Relaxed structures: K3WS4

In K3WS4, a fraction x of the K atoms was replaced by Rb. Every composition used one cell of 8 atoms with 3 of these sites, and the atoms and the lattice relaxed.

K3WS4 (I-43m), relaxed in LDA (GPAW):
{"group": "I-43m", "cell": {"a": 7.416}, "sites": [["K", "6b", 0, 0, 0.5], ["S", "8c", 0.1727, 0.1727, 0.8273], ["W", "2a", 0, 0, 0]]}

K3WS4 (I-43m), relaxed in MS-B86bl (VASP):
{"group": "I-43m", "cell": {"a": 7.943}, "sites": [["K", "6b", 0, 0, 0.5], ["S", "8c", 0.1634, 0.1634, 0.8366], ["W", "2a", 0, 0, 0]]}

K3WS4 (I-43m), relaxed in HSE06 (our DFT code):
{"group": "I-43m", "cell": {"a": 7.761}, "sites": [["K", "6b", 0, 0, 0.5], ["S", "8c", 0.166, 0.166, 0.834], ["W", "2a", 0, 0, 0]]}

RbK2WS4 (I-42m), unstable to distortion according to a learned potential, relaxed in PBEsol (our DFT code):
{"group": "I-42m", "cell": {"a": 7.627, "c": 7.891}, "sites": [["K", "4c", 0, 0.5, 0], ["Rb", "2b", 0, 0, 0.5], ["S", "8i", 0.1698, 0.1698, 0.8377], ["W", "2a", 0, 0, 0]]}

RbK2WS4 (I-42m), unstable to distortion according to a learned potential, relaxed in LDA (GPAW):
{"group": "I-42m", "cell": {"a": 7.431, "c": 7.712}, "sites": [["K", "4c", 0, 0.5, 0], ["Rb", "2b", 0, 0, 0.5], ["S", "8i", 0.173, 0.173, 0.8352], ["W", "2a", 0, 0, 0]]}

RbK2WS4 (I-42m), unstable to distortion according to a learned potential, relaxed in r2SCAN+SOC (our DFT code):
{"group": "I-42m", "cell": {"a": 7.711, "c": 7.993}, "sites": [["K", "4c", 0, 0.5, 0], ["Rb", "2b", 0, 0, 0.5], ["S", "8i", 0.1686, 0.1686, 0.8395], ["W", "2a", 0, 0, 0]]}

RbK2WS4 (I-42m), unstable to distortion according to a learned potential, relaxed in MS-B86bl (VASP):
{"group": "I-42m", "cell": {"a": 7.964, "c": 8.242}, "sites": [["K", "4c", 0, 0.5, 0], ["Rb", "2b", 0, 0, 0.5], ["S", "8i", 0.1637, 0.1637, 0.8439], ["W", "2a", 0, 0, 0]]}

RbK2WS4 (I-42m), unstable to distortion according to a learned potential, relaxed in HSE06 (our DFT code):
{"group": "I-42m", "cell": {"a": 7.777, "c": 8.054}, "sites": [["K", "4c", 0, 0.5, 0], ["Rb", "2b", 0, 0, 0.5], ["S", "8i", 0.1664, 0.1664, 0.8414], ["W", "2a", 0, 0, 0]]}

Rb2KWS4 (I-42m), unstable to distortion according to a learned potential, relaxed in PBEsol (our DFT code):
{"group": "I-42m", "cell": {"a": 7.903, "c": 7.637}, "sites": [["K", "2b", 0, 0, 0.5], ["Rb", "4c", 0, 0.5, 0], ["S", "8i", 0.1626, 0.1626, 0.1703], ["W", "2a", 0, 0, 0]]}

Rb2KWS4 (I-42m), unstable to distortion according to a learned potential, relaxed in r2SCAN+SOC (our DFT code):
{"group": "I-42m", "cell": {"a": 8.004, "c": 7.716}, "sites": [["K", "2b", 0, 0, 0.5], ["Rb", "4c", 0, 0.5, 0], ["S", "8i", 0.1609, 0.1609, 0.1693], ["W", "2a", 0, 0, 0]]}

Rb2KWS4 (I-42m), unstable to distortion according to a learned potential, relaxed in HSE06 (our DFT code):
{"group": "I-42m", "cell": {"a": 8.065, "c": 7.789}, "sites": [["K", "2b", 0, 0, 0.5], ["Rb", "4c", 0, 0.5, 0], ["S", "8i", 0.1591, 0.1591, 0.1669], ["W", "2a", 0, 0, 0]]}

Rb3WS4 (I-43m), unstable to distortion according to a learned potential, relaxed in PBEsol (our DFT code):
{"group": "I-43m", "cell": {"a": 7.911}, "sites": [["Rb", "6b", 0, 0, 0.5], ["S", "8c", 0.1631, 0.1631, 0.8369], ["W", "2a", 0, 0, 0]]}

Rb3WS4 (I-43m), unstable to distortion according to a learned potential, relaxed in LDA (GPAW):
{"group": "I-43m", "cell": {"a": 7.731}, "sites": [["Rb", "6b", 0, 0, 0.5], ["S", "8c", 0.1656, 0.1656, 0.8344], ["W", "2a", 0, 0, 0]]}

Rb3WS4 (I-43m), unstable to distortion according to a learned potential, relaxed in r2SCAN+SOC (our DFT code):
{"group": "I-43m", "cell": {"a": 8.01}, "sites": [["Rb", "6b", 0, 0, 0.5], ["S", "8c", 0.1616, 0.1616, 0.8384], ["W", "2a", 0, 0, 0]]}

Rb3WS4 (I-43m), unstable to distortion according to a learned potential, relaxed in MS-B86bl (VASP):
{"group": "I-43m", "cell": {"a": 8.271}, "sites": [["Rb", "6b", 0, 0, 0.5], ["S", "8c", 0.157, 0.157, 0.843], ["W", "2a", 0, 0, 0]]}

Rb3WS4 (I-43m), unstable to distortion according to a learned potential, relaxed in HSE06 (our DFT code):
{"group": "I-43m", "cell": {"a": 8.074}, "sites": [["Rb", "6b", 0, 0, 0.5], ["S", "8c", 0.1596, 0.1596, 0.8404], ["W", "2a", 0, 0, 0]]}
